Relaxed structures: P41212 Ti5Si4(001) on Fm-3m LiI(100)

2 cells of Ti5Si4(001) on 5 of LiI(100), with [1-10] along [01-3]; the film is strained by −0.1% and −0.1% in the plane and +0.1% along its normal. The learned potential PET-MAD placed the film on the substrate, for up to three pairs of terminations. DFT then relaxed up to 6 Å on each side of the interface, with the rest of the substrate held and the rest of the film rigid, and the same atoms of each slab alone.

The interface (35 I, 35 Li, 32 Si and 40 Ti atoms), relaxed in r2SCAN+rVV10:
142
Lattice="4.2215 8.443 0 -8.443 4.2215 0 0 0 44.8" pbc="T T F"
I -2.106 2.107 6.631
I -6.327 6.328 6.631
I -2.106 6.328 6.631
I 2.116 6.328 6.631
I -2.106 10.55 6.631
Li -8.438 4.223 6.897
Li -4.216 4.223 6.897
Li 0.005 4.223 6.897
Li -4.216 8.444 6.897
Li 0.005 8.444 6.897
Li -2.097 2.118 9.56
Li -6.319 6.339 9.56
Li -2.097 6.339 9.56
Li 2.124 6.339 9.56
Li -2.097 10.561 9.56
I -8.44 4.219 9.691
I -4.218 4.219 9.691
I 0.003 4.219 9.691
I -4.218 8.441 9.691
I 0.003 8.441 9.691
Li 0 0 12.61
I -2.111 2.111 12.61
Li -4.221 4.221 12.61
Li 0 4.221 12.61
I -6.332 6.332 12.61
I -2.111 6.332 12.61
I 2.111 6.332 12.61
Li -4.221 8.443 12.61
Li 0 8.443 12.61
I -2.111 10.554 12.61
I 0 0 15.595
Li -2.111 2.111 15.595
I -4.221 4.221 15.595
I 0 4.221 15.595
Li -6.332 6.332 15.595
Li -2.111 6.332 15.595
Li 2.111 6.332 15.595
I -4.221 8.443 15.595
I 0 8.443 15.595
Li -2.111 10.554 15.595
Li 0 0 18.58
I -2.111 2.111 18.58
Li -4.221 4.221 18.58
Li 0 4.221 18.58
I -6.332 6.332 18.58
I -2.111 6.332 18.58
I 2.111 6.332 18.58
Li -4.221 8.443 18.58
Li 0 8.443 18.58
I -2.111 10.554 18.58
Li -2.264 6.393 21.397
Li 2.131 6.379 21.387
Li -2.042 10.544 21.416
Li -2.148 2.015 21.459
I -4.218 4.158 21.463
I 0.064 4.207 21.543
Li -6.174 6.356 21.528
I -0.005 8.417 21.536
I -4.215 8.553 21.526
I -8.333 4.169 21.609
I -2.354 6.143 24.212
Li -0.075 4.163 24.34
I -1.719 1.863 24.392
I -6.085 6.752 24.641
Li -7.717 4.597 24.726
I 1.734 6.534 24.709
I -1.77 10.709 24.774
Li -3.327 3.733 25.325
Li -0.705 8.085 25.298
Li -4.294 9.74 25.576
Ti -3.997 6.482 26.777
Ti 2.31 8.543 26.821
Si -7.926 4.564 27.416
Ti -5.401 3.562 27.462
Ti 1.004 5.82 27.455
Si -1.55 6.792 27.494
Si -3.084 2.284 27.73
Si -5.145 8.599 27.799
Ti -6.534 6.551 28.115
Ti -2.254 4.529 28.341
Ti -0.145 8.694 28.303
Ti -4.372 10.828 28.464
Si 0.097 3.94 28.927
Si -4.545 5.331 29.021
Si -2.035 10.23 28.997
Si 1.818 7.448 29.095
Ti -1.198 1.399 29.35
Ti -3.273 7.716 29.398
Ti -6.863 4.244 29.815
Ti -0.517 6.363 29.846
Ti -4.142 2.93 30.249
Ti 2.199 5.025 30.268
Si 0.978 2.447 30.562
Si -1.146 8.777 30.632
Si -2.856 5.388 30.754
Si 3.468 7.51 30.802
Ti -0.913 3.972 31.303
Ti -3.035 10.322 31.341
Ti -5.183 6.078 31.388
Ti 1.139 8.193 31.42
Si -2.373 2.038 31.924
Si -4.478 8.359 31.928
Si -5.79 3.743 32.1
Si 0.542 5.842 32.11
Ti 0.144 0.783 32.485
Ti -1.967 7.115 32.485
Ti 1.507 3.52 32.879
Ti -0.604 9.853 32.879
Ti -3.431 4.176 33.267
Ti 2.901 6.287 33.267
Si -0.925 2.92 33.63
Si -3.035 9.253 33.63
Si -5.94 5.418 33.823
Si 0.392 7.529 33.823
Ti -0.326 5.206 34.398
Ti -4.555 7.362 34.351
Ti 1.777 9.473 34.351
Ti -2.437 11.538 34.398
Si -2.604 5.904 35.001
Si 3.728 8.014 35.001
Si -4.278 2.524 35.133
Si 2.054 4.635 35.133
Ti 0.719 2.11 35.459
Ti -1.391 8.443 35.459
Ti -1.976 3.461 35.897
Ti -4.087 9.793 35.897
Ti -4.727 4.846 36.414
Ti 1.605 6.957 36.414
Si -1.425 0.976 36.692
Si -3.536 7.308 36.692
Si 0.346 4.504 36.754
Si -1.765 10.836 36.754
Ti -1.601 5.872 37.411
Ti -3.712 12.205 37.411
Ti -5.768 8.037 37.474
Ti 0.564 10.147 37.474
Si -6.662 5.797 37.929
Si -0.33 7.907 37.929
Ti -0.511 2.71 38.224
Ti -2.622 9.042 38.224
Si -2.828 3.897 38.318
Si -4.939 10.23 38.318

The strained slab of P41212 Ti5Si4(001) alone (32 Si and 40 Ti atoms), relaxed in r2SCAN+rVV10:
72
Lattice="4.2215 8.443 0 -8.443 4.2215 0 0 0 25.6" pbc="T T F"
Ti -3.899 6.442 7.092
Ti 2.434 8.552 7.092
Si -7.741 4.664 7.526
Si -1.409 6.774 7.526
Ti -5.26 3.644 7.692
Ti 1.072 5.755 7.692
Si -2.98 2.32 7.838
Si -5.091 8.652 7.838
Ti -6.395 6.6 8.413
Ti -0.063 8.711 8.413
Ti -2.167 4.555 8.527
Ti -4.277 10.887 8.527
Si 0.156 3.922 9.147
Si -1.955 10.255 9.147
Si -4.442 5.343 9.276
Si 1.89 7.453 9.276
Ti -1.102 1.407 9.504
Ti -3.213 7.739 9.505
Ti -6.778 4.264 9.998
Ti -0.446 6.375 9.998
Ti -4.063 2.935 10.431
Ti 2.27 5.046 10.431
Si 1.048 2.457 10.778
Si -1.062 8.789 10.778
Si -2.773 5.411 10.957
Si 3.559 7.522 10.957
Ti -0.842 3.995 11.5
Ti -2.953 10.328 11.5
Ti -5.106 6.096 11.594
Ti 1.226 8.207 11.594
Si -2.299 2.053 12.108
Si -4.41 8.385 12.108
Si -5.717 3.753 12.282
Si 0.616 5.864 12.282
Ti 0.221 0.8 12.664
Ti -1.89 7.132 12.664
Ti 1.583 3.537 13.059
Ti -0.527 9.869 13.059
Ti -3.355 4.192 13.447
Ti 2.978 6.303 13.447
Si -0.848 2.937 13.809
Si -2.959 9.269 13.809
Si -5.863 5.435 14.002
Si 0.469 7.545 14.002
Ti -4.479 7.379 14.53
Ti 1.854 9.489 14.53
Ti -0.249 5.223 14.578
Ti -2.36 11.555 14.578
Si -2.528 5.92 15.181
Si 3.805 8.031 15.181
Si -4.201 2.541 15.312
Si 2.131 4.651 15.312
Ti 0.796 2.127 15.639
Ti -1.315 8.459 15.639
Ti -1.9 3.477 16.077
Ti -4.011 9.809 16.077
Ti -4.651 4.862 16.594
Ti 1.681 6.973 16.594
Si -1.348 0.992 16.871
Si 0.423 4.52 16.934
Si -3.459 7.324 16.871
Si -1.688 10.852 16.934
Ti -1.524 5.889 17.59
Ti -3.635 12.221 17.59
Ti -5.692 8.053 17.654
Ti 0.641 10.164 17.654
Si -6.586 5.813 18.109
Si -0.254 7.924 18.109
Ti -0.435 2.726 18.403
Ti -2.545 9.058 18.403
Si -2.751 3.914 18.497
Si -4.862 10.246 18.497

The interface (35 I, 35 Li, 32 Si and 40 Ti atoms), relaxed in r2SCAN+rVV10:
142
Lattice="4.2215 8.443 0 -8.443 4.2215 0 0 0 44.8" pbc="T T F"
I -2.106 2.107 6.612
I -6.327 6.328 6.612
I -2.106 6.328 6.612
I 2.116 6.328 6.612
I -2.106 10.55 6.612
Li -8.438 4.223 6.878
Li -4.216 4.223 6.878
Li 0.005 4.223 6.878
Li -4.216 8.444 6.878
Li 0.005 8.444 6.878
Li -2.097 2.118 9.541
Li -6.319 6.339 9.541
Li -2.097 6.339 9.541
Li 2.124 6.339 9.541
Li -2.097 10.561 9.541
I -8.44 4.219 9.672
I -4.218 4.219 9.672
I 0.003 4.219 9.672
I -4.218 8.441 9.672
I 0.003 8.441 9.672
Li 0 0 12.591
I -2.111 2.111 12.591
Li -4.221 4.221 12.591
Li 0 4.221 12.591
I -6.332 6.332 12.591
I -2.111 6.332 12.591
I 2.111 6.332 12.591
Li -4.221 8.443 12.591
Li 0 8.443 12.591
I -2.111 10.554 12.591
I 0 0 15.576
Li -2.111 2.111 15.576
I -4.221 4.221 15.576
I 0 4.221 15.576
Li -6.332 6.332 15.576
Li -2.111 6.332 15.576
Li 2.111 6.332 15.576
I -4.221 8.443 15.576
I 0 8.443 15.576
Li -2.111 10.554 15.576
Li 0 0 18.561
I -2.111 2.111 18.561
Li -4.221 4.221 18.561
Li 0 4.221 18.561
I -6.332 6.332 18.561
I -2.111 6.332 18.561
I 2.111 6.332 18.561
Li -4.221 8.443 18.561
Li 0 8.443 18.561
I -2.111 10.554 18.561
Li -2.124 2.23 21.346
Li 2.125 6.169 21.323
Li -6.319 6.326 21.445
I 0.002 4.192 21.529
I -4.245 4.261 21.507
Li -2.191 6.282 21.506
I -4.258 8.364 21.515
I 4.071 8.367 21.546
I 0.133 8.503 21.512
Li -2.116 10.562 21.466
I -2.243 10.489 24.23
Li 0.472 8.61 24.346
I -1.349 6.55 24.483
Li 3.789 7.657 24.563
I -7.538 5.993 24.738
I -3.058 3.043 25.225
I 2.412 5.21 25.254
Li -3.523 8.447 25.5
Li -5.442 4.29 25.621
Li -0.571 4.154 25.68
Si 2.104 8.463 26.567
Si -4.171 6.24 26.668
Ti -6.518 7.394 27.182
Ti -0.169 9.657 27.221
Ti -8.06 4.808 27.322
Ti -1.647 6.888 27.276
Ti -3.103 4.197 27.945
Ti -5.214 10.542 27.911
Si -2.608 9.155 27.974
Si -0.501 2.82 28.079
Si -5.562 5.242 28.247
Si 0.77 7.383 28.219
Ti 0.042 5.117 28.839
Ti -2.062 11.421 28.839
Ti -4.099 7.282 28.941
Ti 2.231 9.371 28.935
Si -6.049 8.671 29.43
Si -3.927 2.348 29.478
Si -2.167 5.847 29.609
Si -4.276 12.161 29.603
Ti -7.244 6.184 30
Ti -0.923 8.314 29.968
Ti -3.712 9.689 30.347
Ti -1.599 3.367 30.36
Ti -4.327 4.723 30.763
Ti 2.004 6.837 30.765
Si 0.716 4.31 31.151
Si -1.398 10.636 31.157
Si -0.966 0.909 31.333
Si -3.07 7.246 31.339
Ti -5.368 7.942 31.847
Ti -1.129 5.79 31.924
Ti 0.967 10.052 31.867
Ti -3.24 12.12 31.922
Si -6.059 5.613 32.476
Si 0.273 7.724 32.476
Si -2.66 3.905 32.648
Si -4.771 10.237 32.648
Ti -0.112 2.658 33.024
Ti -2.223 8.99 33.024
Ti -5.072 3.287 33.409
Ti 1.26 5.398 33.409
Ti -3.701 6.045 33.808
Ti 2.631 8.155 33.808
Si -6.191 7.306 34.175
Si 0.142 9.416 34.175
Si -1.208 4.806 34.334
Si -3.318 11.138 34.334
Ti -6.809 4.972 34.908
Ti -0.477 7.083 34.908
Ti -2.64 2.833 34.969
Ti -4.751 9.165 34.969
Si -0.705 1.422 35.551
Si -2.815 7.755 35.551
Si -4.515 4.378 35.691
Si 1.817 6.488 35.691
Ti 0.581 3.925 35.932
Ti -1.53 10.258 35.932
Ti -5.103 6.778 36.486
Ti 1.229 8.889 36.486
Ti -2.335 5.418 36.757
Ti -4.445 11.75 36.757
Si -7.47 5.876 37.292
Si -1.137 7.987 37.292
Si -3.72 2.85 37.377
Si -5.831 9.183 37.377
Ti -1.388 2.254 37.892
Ti -3.498 8.586 37.892
Ti -5.61 4.42 37.965
Ti 0.723 6.53 37.965
Si -0.474 4.459 38.273
Si -2.584 10.792 38.273

The strained slab of P41212 Ti5Si4(001) alone (32 Si and 40 Ti atoms), relaxed in r2SCAN+rVV10:
72
Lattice="4.2215 8.443 0 -8.443 4.2215 0 0 0 25.6" pbc="T T F"
Si -4.313 6.248 6.946
Si 2.019 8.359 6.946
Ti -8.058 4.745 7.699
Ti -1.726 6.856 7.699
Ti -6.579 7.4 7.655
Ti -0.247 9.511 7.655
Si -0.582 2.79 8.334
Si -2.693 9.122 8.334
Ti -3.12 4.25 8.392
Ti -5.231 10.582 8.393
Si -5.603 5.224 8.643
Si 0.73 7.335 8.643
Ti 0.004 5.062 9.225
Ti -2.107 11.395 9.225
Ti -4.151 7.246 9.32
Ti 2.181 9.357 9.32
Si -3.973 2.337 9.853
Si -6.084 8.669 9.853
Si -2.184 5.856 10.019
Si -4.295 12.188 10.019
Ti -7.298 6.193 10.367
Ti -0.966 8.303 10.367
Ti -1.645 3.352 10.737
Ti -3.756 9.685 10.737
Ti -4.367 4.713 11.161
Ti 1.965 6.824 11.161
Si 0.668 4.299 11.551
Si -1.443 10.631 11.551
Si -1.008 0.912 11.731
Si -3.118 7.245 11.731
Ti -1.17 5.789 12.331
Ti -5.411 7.937 12.257
Ti 0.921 10.048 12.257
Ti -3.281 12.121 12.331
Si -6.098 5.607 12.873
Si 0.234 7.718 12.873
Si -2.698 3.899 13.045
Si -4.809 10.231 13.045
Ti -0.151 2.652 13.422
Ti -2.261 8.984 13.422
Ti -5.11 3.281 13.806
Ti 1.222 5.392 13.806
Ti -3.74 6.039 14.206
Ti 2.592 8.149 14.206
Si -6.229 7.3 14.573
Si 0.103 9.41 14.573
Si -1.246 4.8 14.732
Si -3.357 11.132 14.732
Ti -6.848 4.966 15.306
Ti -0.515 7.077 15.306
Ti -2.679 2.827 15.367
Ti -4.79 9.159 15.367
Si -0.744 1.416 15.949
Si -2.854 7.749 15.949
Si -4.554 4.372 16.089
Si 1.778 6.482 16.089
Ti 0.542 3.919 16.33
Ti -1.569 10.252 16.33
Ti -5.142 6.772 16.884
Ti 1.191 8.883 16.884
Ti -2.373 5.412 17.155
Ti -4.484 11.744 17.155
Si -7.508 5.87 17.689
Si -1.176 7.981 17.689
Si -3.759 2.844 17.775
Si -5.87 9.177 17.775
Ti -1.426 2.248 18.289
Ti -3.537 8.58 18.289
Ti -5.648 4.414 18.362
Ti 0.684 6.524 18.362
Si -0.512 4.453 18.671
Si -2.623 10.786 18.671

The interface (35 I, 35 Li, 32 Si and 40 Ti atoms), relaxed in r2SCAN+rVV10:
142
Lattice="4.2215 8.443 0 -8.443 4.2215 0 0 0 44.8" pbc="T T F"
I -2.106 2.107 6.576
I -6.327 6.328 6.576
I -2.106 6.328 6.576
I 2.116 6.328 6.576
I -2.106 10.55 6.576
Li -8.438 4.223 6.842
Li -4.216 4.223 6.842
Li 0.005 4.223 6.842
Li -4.216 8.444 6.842
Li 0.005 8.444 6.842
Li -2.097 2.118 9.505
Li -6.319 6.339 9.505
Li -2.097 6.339 9.505
Li 2.124 6.339 9.505
Li -2.097 10.561 9.505
I -8.44 4.219 9.636
I -4.218 4.219 9.636
I 0.003 4.219 9.636
I -4.218 8.441 9.636
I 0.003 8.441 9.636
Li 0 0 12.554
I -2.111 2.111 12.554
Li -4.221 4.221 12.554
Li 0 4.221 12.554
I -6.332 6.332 12.554
I -2.111 6.332 12.554
I 2.111 6.332 12.554
Li -4.221 8.443 12.554
Li 0 8.443 12.554
I -2.111 10.554 12.554
I 0 0 15.539
Li -2.111 2.111 15.539
I -4.221 4.221 15.539
I 0 4.221 15.539
Li -6.332 6.332 15.539
Li -2.111 6.332 15.539
Li 2.111 6.332 15.539
I -4.221 8.443 15.539
I 0 8.443 15.539
Li -2.111 10.554 15.539
Li 0 0 18.524
I -2.111 2.111 18.524
Li -4.221 4.221 18.524
Li 0 4.221 18.524
I -6.332 6.332 18.524
I -2.111 6.332 18.524
I 2.111 6.332 18.524
Li -4.221 8.443 18.524
Li 0 8.443 18.524
I -2.111 10.554 18.524
Li -6.33 6.3 21.329
Li -2.219 6.432 21.343
Li -2.124 2.041 21.43
I -4.227 8.473 21.447
Li -2.212 10.555 21.446
I 0.065 4.047 21.517
I -4.318 4.193 21.502
Li 2.137 6.276 21.484
I -0.019 8.457 21.463
I 4.196 8.433 21.583
I -1.934 6.116 24.052
Li -4.075 4.41 24.44
Li -0.145 8.261 24.449
I -2.408 1.979 24.527
Li -0.225 3.951 24.539
I 1.902 6.303 24.518
I -5.678 6.802 24.788
I -2.171 11.014 24.817
Li 4.013 8.489 25.599
Li -3.307 7.231 26.085
Ti -4.246 2.381 26.872
Ti 2.112 4.6 26.872
Si 0.635 2.223 27.032
Si -1.151 8.374 27.004
Si -3.201 4.793 27.317
Si 3.325 6.825 27.547
Ti -5.455 5.688 27.644
Ti 1.116 7.807 27.742
Ti -3.051 9.81 27.75
Ti -1.139 3.647 27.889
Si 0.378 5.493 28.438
Si -2.495 1.62 28.541
Si -5.978 3.364 28.467
Si -4.592 7.92 28.488
Ti -0.023 0.382 28.868
Ti -2.171 6.678 28.875
Ti 1.367 3.162 29.301
Ti -0.75 9.49 29.31
Ti -3.662 3.735 29.799
Ti 2.723 5.789 29.837
Si -6.148 5.067 30.072
Si 0.215 7.177 30.081
Si -3.19 8.835 30.198
Si -1.102 2.535 30.267
Ti -0.399 4.822 30.797
Ti -2.497 11.128 30.822
Ti -4.668 6.908 30.864
Ti 1.684 9.017 30.868
Si -2.724 5.508 31.41
Si 3.614 7.606 31.419
Si 1.879 4.175 31.609
Si -0.22 10.513 31.606
Ti 0.649 1.662 31.946
Ti -1.467 7.995 31.931
Ti -5.063 4.522 32.364
Ti 1.27 6.633 32.364
Ti -2.291 3.147 32.751
Ti -4.402 9.479 32.751
Si -1.034 5.656 33.129
Si -3.145 11.988 33.129
Si -5.664 6.978 33.306
Si 0.668 9.089 33.306
Ti -3.388 6.257 33.813
Ti 2.944 8.367 33.813
Ti 0.822 4.195 33.902
Ti -1.289 10.527 33.902
Si -0.574 2.26 34.455
Si -2.685 8.592 34.455
Si -3.96 3.971 34.626
Si 2.372 6.082 34.626
Ti -6.512 5.197 34.977
Ti -0.179 7.308 34.977
Ti -1.547 4.577 35.408
Ti -3.658 10.909 35.408
Ti -2.905 1.828 35.87
Ti -5.015 8.16 35.87
Si -0.488 0.573 36.127
Si -2.599 6.905 36.127
Si -5.434 3.075 36.261
Si 0.898 5.185 36.261
Ti 0.262 2.862 36.882
Ti -1.848 9.194 36.882
Ti -3.901 4.974 36.976
Ti 2.431 7.084 36.976
Si -5.92 6.284 37.534
Si 0.413 8.395 37.534
Ti -7.244 4.005 37.736
Ti -0.912 6.115 37.736
Si -1.945 3.609 37.848
Si -4.056 9.941 37.848
Ti -1.588 1.12 38.312
Ti -3.699 7.452 38.312

The strained slab of P41212 Ti5Si4(001) alone (32 Si and 40 Ti atoms), relaxed in r2SCAN+rVV10:
72
Lattice="4.2215 8.443 0 -8.443 4.2215 0 0 0 25.6" pbc="T T F"
Si 0.929 2.193 7.034
Si -1.182 8.525 7.034
Ti -4.212 2.403 7.185
Ti 2.12 4.513 7.185
Si -3.077 4.698 7.472
Si 3.255 6.809 7.472
Ti -5.317 5.632 7.923
Ti 1.015 7.743 7.923
Ti -1.018 3.441 7.989
Ti -3.128 9.774 7.989
Si -6.009 3.305 8.633
Si 0.323 5.416 8.633
Si -2.451 1.515 8.726
Si -4.562 7.847 8.726
Ti -0.011 0.336 8.974
Ti -2.122 6.668 8.974
Ti 1.371 3.092 9.498
Ti -0.74 9.424 9.498
Ti -3.62 3.639 9.971
Ti 2.712 5.75 9.971
Si -6.135 4.997 10.271
Si 0.197 7.108 10.271
Si -1.072 2.443 10.414
Si -3.183 8.775 10.414
Ti -0.389 4.731 11.009
Ti -2.5 11.063 11.009
Ti -4.65 6.833 11.076
Ti 1.682 8.944 11.076
Si -2.709 5.436 11.579
Si 3.624 7.547 11.579
Si 1.893 4.112 11.786
Si -0.217 10.444 11.786
Ti 0.651 1.606 12.144
Ti -1.46 7.938 12.144
Ti -5.058 4.452 12.55
Ti 1.275 6.563 12.55
Ti -2.286 3.077 12.937
Ti -4.396 9.409 12.937
Si -1.029 5.586 13.315
Si -3.14 11.918 13.315
Si -5.659 6.908 13.492
Si 0.673 9.019 13.492
Ti -3.383 6.187 13.999
Ti 2.95 8.298 13.999
Ti 0.827 4.125 14.088
Ti -1.284 10.458 14.088
Si -0.569 2.19 14.641
Si -2.679 8.522 14.641
Si -3.955 3.901 14.811
Si 2.377 6.012 14.811
Ti -6.506 5.127 15.163
Ti -0.174 7.238 15.163
Ti -1.542 4.507 15.594
Ti -3.652 10.839 15.594
Ti -2.899 1.758 16.056
Ti -5.01 8.09 16.056
Si -0.483 0.503 16.313
Si -2.593 6.835 16.313
Si -5.429 3.005 16.447
Si 0.903 5.115 16.447
Ti 0.268 2.792 17.068
Ti -1.843 9.124 17.068
Ti -3.896 4.904 17.162
Ti 2.436 7.015 17.162
Si -5.914 6.215 17.72
Si 0.418 8.325 17.72
Ti -7.239 3.935 17.922
Ti -0.907 6.046 17.922
Si -1.94 3.539 18.034
Si -4.051 9.871 18.034
Ti -1.583 1.05 18.498
Ti -3.694 7.382 18.498
